Relaxed structures: amorphous As50Sb20Se30

A learned potential made each cell by melting and quenching, and DFT then relaxed it at 0 K.

A cell of the glass, with its volume free (As50Sb20Se30), relaxed in r2SCAN+rVV10:
100
Lattice="14.1695 0 0 0 14.1695 0 0 0 14.1695" pbc="T T T"
As 10.032 11.2 0.305
As 1.855 0.071 0.376
As 6.376 13.934 0.358
As 0.732 9.909 0.74
Se 11.121 2.548 0.911
Se 0.588 3.785 0.898
As 6.026 11.506 0.853
As 12.795 8.592 0.987
As 12.418 4.528 1.236
Se 4.251 4.519 1.318
Se 8.936 7.066 1.652
Se 3.404 13.061 1.721
Sb 6.499 3.279 1.836
Se 12.158 13.513 1.816
As 5.137 6.713 1.865
Sb 1.985 2.746 2.846
As 11.842 10.013 2.765
Se 3.233 7.723 2.924
As 13.501 11.85 2.942
As 1.09 6.525 2.963
As 6.338 9.505 3.095
Sb 11.649 1.481 3.225
As 8.755 8.908 3.201
Se 9.066 1.371 3.667
As 7.075 5.261 3.653
As 6.762 11.844 3.878
Se 9.175 11.755 4.216
Se 0.956 0.751 4.327
Se 10.967 4.73 4.284
As 12.358 8.312 4.435
Se 1.343 4.67 4.545
Se 0.602 8.22 4.638
Se 2.386 11.227 4.61
Sb 3.276 13.701 4.65
As 4.516 2.394 5.034
Sb 7.096 7.983 5.157
Sb 4.982 5.034 5.35
Sb 8.786 4.228 5.465
As 4.16 9.986 5.69
Sb 13.439 12.058 5.653
Sb 9.101 13.911 5.701
Sb 12.489 3.34 6.239
As 11.913 9.909 6.241
As 5.932 11.625 6.199
Se 11.683 13.925 6.172
As 6.424 1.676 6.4
As 2.749 2.39 6.817
As 7.697 10.033 6.832
As 12.835 5.888 7.002
As 9.068 6.469 7.187
As 3.018 0 7.406
As 6.186 3.895 7.531
Se 10.293 2.774 7.617
As 5.41 0.062 7.994
Se 3.544 7.387 8.136
Sb 13.598 8.899 8.06
Sb 3.07 9.955 8.139
Sb 0.84 4.982 8.276
As 4.035 3.561 8.643
As 7.079 6.16 8.585
Sb 10.015 11.565 8.614
Se 13.997 2.608 8.661
Sb 11.048 5.723 8.936
As 6.819 9.185 8.99
Se 14.141 11.356 8.967
Sb 11.32 1.025 9.349
Se 8.966 13.87 9.393
As 5.129 10.983 9.517
Se 11.572 8.258 9.557
As 4.668 1.521 9.839
As 8.809 9.922 10.367
Sb 12.154 12.127 10.46
Se 0.64 6.039 10.626
Sb 3.154 6.772 10.647
Se 6.838 2.186 10.698
Se 8.036 5.65 10.705
As 0.503 0.25 10.964
Se 10.665 2.368 11.442
As 12.767 3.597 11.444
As 2.359 9.216 11.374
As 1.967 2.151 11.558
As 7.689 11.704 11.631
As 4.755 9.89 11.681
As 12.919 10.004 11.869
Sb 6.097 4.327 11.975
As 5.047 13.713 12.41
As 1.546 12.745 12.511
As 9.753 12.776 12.525
As 13.99 1.824 12.771
Se 12.185 5.291 13.165
As 3.534 1.359 13.314
As 11.131 9.244 13.375
As 4.111 11.617 13.399
Sb 7.878 7.668 13.499
Se 1.781 8.195 13.461
As 13.767 11.609 13.536
As 7.811 10.408 13.733
Se 8.632 0.297 13.805
Se 5.265 7.62 13.769
Se 7.871 4.208 13.891

A cell of the glass, with its volume free (As50Sb20Se30), relaxed in r2SCAN+rVV10:
100
Lattice="14.0801 0 0 0 14.0801 0 0 0 14.0801" pbc="T T T"
Sb 12.418 1.126 0.192
As 2.313 0.43 0.276
As 6.272 0.405 0.263
As 8.37 7.44 0.64
As 4.294 12.999 0.638
Se 12.585 3.559 1.113
As 6.858 10.515 1.061
Se 11.685 11.188 1.063
As 8.606 3.737 1.246
Sb 4.107 7.832 1.243
As 10.061 5.754 1.259
Se 0.663 9.163 1.313
Se 3.362 3.754 1.371
As 6.456 6.775 1.982
Sb 0.008 11.671 2.01
As 8.818 9.372 2.277
Se 1.33 0.712 2.547
Se 6.54 1.354 2.494
Se 11.879 14.071 2.505
Sb 2.349 5.889 2.557
As 6.871 4.491 2.798
As 4.514 13.173 3.082
As 3.126 2.158 3.202
As 6.531 11.739 3.188
Sb 8.45 13.643 3.205
As 13.193 6.218 3.334
As 11.603 8.187 3.304
Se 2.919 11.351 3.643
As 7.307 8.1 3.885
Sb 12.113 2.019 4.158
Se 9.613 2.595 4.241
Se 9.991 11.07 4.347
As 0.767 7.812 4.355
As 4.482 9.629 4.356
As 13.238 9.722 4.418
As 4.285 5.691 4.525
Sb 8.654 5.749 4.451
As 1.607 3.303 4.777
As 12.378 5.548 5.611
As 10.812 7.515 5.6
As 5.149 1.986 5.683
As 7.736 13.727 5.801
As 6.57 4.977 6.038
As 3.573 3.905 6.074
As 2.798 9.018 6.083
As 5.522 11.102 6.133
Se 11.879 0.431 6.273
Sb 1.184 1.236 6.452
As 9.18 11.793 6.465
As 0.099 6.98 6.649
As 7.627 9.826 6.608
As 3.475 6.71 6.672
As 12.595 8.914 6.689
Sb 9.494 1.453 6.813
Se 3.653 0.53 6.946
As 5.91 6.913 7.403
As 6.679 2.97 7.484
Se 3.961 10.254 7.814
As 13.845 12.034 7.818
Se 9.336 6.19 7.958
Se 0.819 3.212 8.167
Se 6.236 13.236 8.636
Sb 12.345 3.334 8.668
As 11.689 11.153 8.772
As 0.91 10.066 8.858
Se 7.294 9.446 9.004
As 5.002 3.617 9.192
Sb 9.708 8.465 9.211
Se 9.687 0.272 9.535
Se 12.688 5.76 9.582
As 5.827 5.942 9.677
As 8.236 12.417 9.732
Se 2.283 6.931 9.801
As 8.207 5.163 9.865
As 12.867 9.245 9.881
Sb 4.034 12.686 10.139
Sb 0.172 13.534 10.091
Se 6.472 2.313 10.607
Sb 0.748 5.115 10.932
Se 12.527 2.259 11.046
As 1.464 11.283 11.012
Sb 11.631 12.657 11.08
As 9.349 6.83 11.328
Se 3.342 0.613 11.634
Se 5.422 11.127 11.707
Sb 9.932 2.932 11.816
As 13.288 10.578 11.903
As 7.066 12.845 11.977
Sb 2.583 8.094 12.091
As 7.668 8.217 12.46
Se 9.397 9.924 12.5
Sb 5.137 2.414 12.858
Se 0.496 6.77 12.975
Se 4.423 6.516 13.092
Sb 11.54 4.961 13.223
Se 7.476 4.095 13.254
Se 9.895 1.078 13.612
As 8.495 11.839 13.752
Se 0.837 12.69 13.757
Sb 12.543 9 13.984

A cell of the glass, with its volume free (As50Sb20Se30), relaxed in r2SCAN+rVV10:
100
Lattice="14.1735 0 0 0 14.1735 0 0 0 14.1735" pbc="T T T"
Sb 11.034 12.43 0.019
Sb 2.069 8.528 0.117
As 11.111 9.642 0.36
Sb 11.014 5.923 0.577
Sb 1.143 5.525 1.149
As 8.908 8.855 1.126
As 2.87 10.805 1.138
As 4.266 3.412 1.223
As 12.85 7.925 1.155
As 1.863 2.98 1.342
Se 8.529 0.224 1.43
As 3.595 6.629 1.38
Se 13.622 12.426 1.77
Se 12.426 4.112 1.935
Sb 8.141 2.737 2.039
As 13.372 0.614 2.289
As 2.711 13.975 2.337
As 4.713 1.286 2.416
Se 7.627 6.093 2.42
Se 8.403 10.865 2.395
Se 12.153 7.63 3.391
As 5.386 8.973 3.452
Sb 10.531 3.352 3.585
As 3.262 10.377 3.554
As 9.21 13.836 3.636
As 4.282 12.607 3.689
As 3.837 7.056 3.834
As 11.426 0.846 3.914
As 1.019 0.522 4.032
Sb 1.655 3.111 4.024
As 13.318 9.58 4.185
Sb 5.888 5.267 4.288
As 9.461 9.724 4.309
Se 4.123 2.438 4.454
As 11.43 11.295 4.493
Se 8.058 1.412 4.759
Se 7.572 6.884 5.659
As 6.778 12.353 5.702
As 6.034 8.898 5.956
Se 1.312 11.424 6.145
Sb 3.182 13.292 6.129
As 8.067 10.325 6.291
As 13.305 8.898 6.529
Sb 10.68 1.542 6.615
As 0.479 6.812 6.581
As 13.817 13.08 6.566
Se 13.141 2.509 6.651
As 10.963 8.099 6.68
As 11.947 11.516 6.949
Se 4.505 4.658 7.026
As 4.878 11.388 6.966
Se 5.56 1.229 7.18
As 11.222 5.733 7.327
Se 2.309 8.049 7.554
As 7.293 13.828 7.684
Se 10.614 13.362 7.803
Sb 7.316 5.785 8.137
Se 9.085 2.963 8.407
Se 1.897 2.822 8.456
As 13.36 6.001 8.606
Sb 3.586 6.135 8.891
As 10.577 8.713 9.032
As 5.669 12.509 9.048
Sb 13.714 1.985 9.103
As 14.143 13.407 9.055
Se 5.804 7.597 9.237
Se 2.347 13.206 9.244
As 9.797 6.359 9.266
As 5.385 2.354 9.358
As 12.984 8.241 9.572
Se 7.3 10.959 9.882
Sb 2.962 1.404 10.326
Sb 8.865 12.918 10.552
As 6.94 0.981 10.828
As 8.664 2.842 10.763
Se 10.711 1.587 11.095
Sb 12.135 11.556 11.602
Se 5.344 4.557 11.668
As 13.706 4.09 11.938
Se 4.156 10.847 11.853
As 12.954 7.659 11.954
As 11.701 5.539 12.143
Sb 3.993 8.286 12.114
As 10.992 9.143 12.135
Se 0.374 10.949 12.331
Se 13.837 0.444 12.356
Se 1.491 5.26 12.734
Se 8.517 6.638 12.668
As 4.319 2.834 12.913
As 7.901 8.953 12.979
Se 8.665 12.182 13.001
As 6.223 1.215 13.218
Se 4.368 13.848 13.254
As 10.919 1.593 13.519
As 13.315 2.379 13.761
Se 9.26 3.357 13.816
Sb 1.134 12.916 13.898
As 5.761 8.345 14.108
Sb 5.212 11.487 14.133
Sb 6.473 5.761 14.165

A cell of the glass, with its volume free (As50Sb20Se30), relaxed in r2SCAN+rVV10:
100
Lattice="14.1555 0 0 0 14.1555 0 0 0 14.1555" pbc="T T T"
As 4.604 11.086 0.151
Se 10.961 9.076 0.474
As 9.062 10.511 0.496
Sb 4.504 4.138 0.627
As 7.933 13.732 0.62
As 9.634 7.034 0.953
As 2.43 7.731 1.321
As 14.087 8.193 1.52
Se 9.837 2.178 1.668
As 0.277 0.102 1.827
As 2.039 4.221 1.753
Sb 12.813 4.879 1.832
Se 5.847 2.139 1.977
As 11.281 12.829 2.149
Se 2.674 0.451 2.373
Sb 7.84 3.786 2.487
Se 5.859 6.371 2.528
Sb 7.704 8.188 2.59
Se 1.101 10.919 2.789
Se 10.655 6.004 2.858
As 7.831 13.291 3.07
Se 13.18 1.582 3.333
As 2.3 6.154 3.292
As 9.972 0.435 3.372
As 14.033 6.641 3.528
Se 5.327 11.309 3.47
As 2.383 2.483 3.64
Sb 9.564 11.291 3.589
As 4.26 9.134 3.867
As 2.371 10.544 4.664
As 13.001 9.817 4.756
Sb 5.959 1.312 4.997
Se 8.031 2.806 5.041
Se 8.538 7.367 4.966
As 12.913 12.229 5.337
Sb 4.026 12.732 5.261
Sb 0.593 1.533 5.415
Se 4.003 2.982 5.37
Sb 6.281 6.137 5.376
As 10.541 12.659 5.723
Se 0.78 4.043 5.931
As 0.859 9.078 5.944
Se 10.921 4.392 6.054
As 4.988 8.428 6.136
Sb 7.051 10.14 6.094
Se 11.673 8.773 6.551
As 10.39 2.46 7.204
As 5.216 11.68 7.403
As 7.095 13.284 7.505
As 13.394 12.257 7.736
As 6.158 1.396 7.751
Se 12.629 1.626 7.784
Se 7.152 5.608 8.029
Sb 13.448 4.109 8.05
As 0.592 10.28 8.07
Sb 10.715 11.152 8.112
Sb 3.686 0.615 8.242
Sb 3.867 5.484 8.3
Se 1.533 6.572 8.324
Se 8.42 9.688 8.307
Sb 9.521 6.478 8.4
As 13.068 8.473 8.575
As 3.049 3.051 9.244
As 10.023 3.919 9.331
Se 5.571 8.502 9.5
As 7.587 12.367 9.741
Se 9.852 13.107 9.75
As 0.819 3.184 10.169
As 11.605 9.612 10.206
Se 8.199 2.957 10.499
As 2.689 11.2 10.65
Se 4.126 13.994 10.689
As 13.472 11.108 10.777
Se 11.83 4.294 10.865
Sb 1.108 5.772 10.859
Se 9.303 7.206 10.933
As 5.017 10.325 10.939
As 3.815 5.777 10.991
Se 12.369 0.581 11.217
As 4.55 3.408 11.17
Sb 6.78 6.739 11.213
As 1.083 9.411 11.346
Sb 6.62 0.101 11.383
Sb 0.585 14.053 12.069
As 8.052 10.293 12.391
As 8.586 2.771 12.916
Se 3.325 2.534 13.043
As 4.476 9.052 12.95
As 2.755 12.103 13.015
As 13.391 11.913 13.13
As 6.597 12.173 13.234
Sb 11.089 3.662 13.294
As 6.778 8.378 13.356
As 11.896 1.11 13.515
As 1.113 10.341 13.664
Se 7.525 4.696 13.762
Se 2.399 5.982 13.824
As 0.126 1.682 14.053
Se 13.117 6.592 14.069
As 10.099 12.672 14.144

A cell of the glass, with its volume free (As50Sb20Se30), relaxed in r2SCAN+rVV10:
100
Lattice="14.1098 0 0 0 14.1098 0 0 0 14.1098" pbc="T T T"
Sb 0.669 1.435 0.005
Sb 11.832 1.757 0.24
Se 13.835 5.046 0.174
As 0.268 12.89 0.335
Sb 7.125 11.468 0.445
Sb 13.184 7.808 1.515
As 3.244 10.903 1.614
As 3.877 13.331 1.732
Sb 8.373 2.518 1.806
Se 6.262 13.548 1.764
Sb 4.593 7.493 1.929
Se 7.165 7.771 1.917
Se 9.89 9.644 1.942
Se 3.196 3.514 2.192
Se 6.66 4.368 2.24
Se 1.395 7.038 2.54
As 10.645 3.786 2.606
Se 13.386 10.159 2.745
Sb 11.726 0.058 2.995
Se 9.358 13.003 3.019
Sb 7.615 9.987 3.111
Se 0.633 0.95 3.292
As 4.121 9.564 3.551
Sb 1.189 3.502 3.898
Sb 9.619 5.937 3.954
Sb 4.921 3.401 4.118
Sb 11.271 9.67 4.112
As 3.79 13.986 4.113
Sb 8.29 0.924 4.273
As 1.873 8.647 4.275
As 4.609 6.116 4.362
Se 11.938 7.084 4.418
As 10.75 2.137 4.492
As 2.138 12.281 4.771
Se 12.656 12.673 4.97
As 5.594 12.726 5.325
As 6.6 6.94 5.526
As 0.486 14.038 5.495
As 2.608 6.699 5.665
Se 2.646 2.941 5.893
Se 7.85 3.474 6.232
As 9.957 4.689 6.292
As 5.566 8.916 6.643
As 3.662 11.843 6.667
As 8.992 8.324 6.824
As 12.633 1.851 6.934
Se 6.038 0.274 7.043
As 12.576 9.572 6.983
Se 9.247 11.557 6.971
As 13.873 4.048 7.103
As 6.606 5.27 7.349
As 0.114 7.863 7.61
Sb 11.176 13.173 7.624
As 3.694 7.631 7.705
As 2.022 9.451 7.716
As 8.856 6.136 8.013
Sb 3.614 0.034 8.103
Se 10.95 8.316 8.248
Se 13.124 11.484 8.345
As 7.289 8.927 8.527
As 13.991 0.701 8.724
As 10.998 2.655 8.691
As 1.136 2.863 8.823
As 12.254 4.795 8.898
As 7.81 11.373 8.906
As 7.452 2.127 9.855
Se 3.745 12.402 10.015
As 13.756 7.766 10.056
Se 10.483 13.621 10.122
As 4.192 4.263 10.269
As 1.297 5.958 10.258
As 12.196 1.279 10.394
As 6.137 5.805 10.401
Sb 1.487 9.771 10.376
As 13.901 4.02 10.583
As 8.139 4.319 10.761
As 5.224 2.101 10.861
As 11.274 9.76 10.977
As 9.141 11.141 11.12
Se 3.504 8.454 11.315
As 9.729 7.834 11.555
Se 1.694 1.527 11.736
Se 6.691 12.81 12.029
Se 7.866 9.289 12.129
Sb 8.047 0.902 12.238
Sb 3.613 13.833 12.21
Se 10.693 3.203 12.525
Sb 12.098 5.47 12.49
As 12.871 12.61 12.52
As 3.812 4.604 12.712
Sb 2.047 6.662 12.713
As 5.784 6.083 12.87
Se 1.924 11.943 13.015
As 5.923 2.302 13.225
As 7.459 4.235 13.185
As 12.001 10.393 13.285
Se 14.026 9.036 13.365
Se 10.906 13.516 13.644
Se 10.352 7.039 13.752
Se 4.859 10.261 14.064

A cell of the glass, with its volume free (As50Sb20Se30), relaxed in r2SCAN+rVV10:
100
Lattice="14.1287 0 0 0 14.1287 0 0 0 14.1287" pbc="T T T"
Sb 5.236 13.492 0.059
Se 4.927 4.659 0.499
Se 10.902 2.01 0.586
Se 9.413 7.238 0.603
Se 12.337 12.4 0.673
As 9.216 10.721 0.973
As 7.06 1.681 1.185
Sb 13.394 2.511 1.158
As 1.767 5.627 1.151
Se 2.66 1.786 1.313
As 13.458 5.244 1.279
Se 3.966 9.133 1.404
As 6.761 10.562 1.367
Se 12.471 8.695 1.668
Se 7.741 3.965 2.005
Sb 6.211 7.988 2.121
Se 1.148 10.981 2.329
Sb 4.919 2.782 2.374
Sb 1.73 8.407 2.544
As 12.873 10.945 2.544
Se 9.654 13.348 2.893
As 7.467 0.045 3.048
Sb 1.701 0.129 3.069
As 2.095 4.536 3.346
Se 4.229 13.67 3.502
As 9.351 3.078 3.61
As 13.981 5.729 3.662
As 3.981 6.175 3.828
Se 10.35 6.937 4.106
Se 12.794 3.807 4.431
Se 6.719 8.547 4.686
As 7.582 1.807 4.797
Se 2.778 7.926 4.996
As 12.483 13.127 5.133
As 11.189 1.127 5.163
As 5.056 10.245 5.205
Se 1.279 1.501 5.255
As 5.54 4.952 5.403
Sb 9.244 4.999 5.506
Sb 9.499 10.528 5.486
As 6.387 12.299 5.711
Sb 2.193 11.712 5.798
As 12.995 9.027 5.915
As 4.244 13.525 5.904
As 4.038 3.091 6.058
As 10.677 8.189 6.154
As 9.048 0.47 6.252
As 11.762 4.524 6.457
As 2.292 4.645 6.813
Sb 0.36 13.767 6.83
As 11.151 12.119 6.937
Se 0.129 7.273 6.967
As 5.561 6.67 7.219
As 11.774 2.216 7.359
As 4.927 9.764 7.706
Se 8.376 9.922 7.783
As 12.97 10.681 7.756
As 9.364 2.314 7.892
As 5.212 2.176 8.04
Se 2.665 10.578 8.092
Sb 6.616 11.791 8.338
As 0.843 3.469 8.401
As 3.751 5.535 8.536
Se 7.382 5.74 8.48
As 3.229 0.743 8.669
As 12.855 6.67 8.839
As 11.689 9.81 9.734
As 2.251 6.967 9.83
As 4.584 3.709 9.912
Sb 9.298 0.626 9.988
As 0.398 5.276 10.014
As 2.369 2.56 10.113
Sb 7.842 7.622 10.258
As 13.714 8.537 10.256
As 4.628 13.683 10.334
Se 0.821 13.465 10.663
Se 11.74 1.022 10.823
Se 10.004 6.243 10.877
Sb 2.922 11.658 10.994
As 12.155 11.955 11.038
Se 4.935 9.604 11.131
Se 9.826 11.575 11.611
Se 8.456 2.347 11.748
Sb 4.152 1.245 12.341
Sb 10.987 3.014 12.325
Se 6.563 6.523 12.262
Sb 3.311 6.793 12.319
As 13.334 7.344 12.404
As 7.04 12.758 12.366
Se 0.017 2.698 12.796
Sb 6.781 10.146 12.814
Sb 1.403 0.267 13.004
Sb 8.787 5.363 13.031
As 9.485 9.091 13.125
As 13.519 11.192 13.063
Se 1.311 8.243 13.233
As 2.807 4.305 13.446
As 12.112 9.193 13.498
Se 3.199 11.935 13.628
As 9.194 12.796 13.66
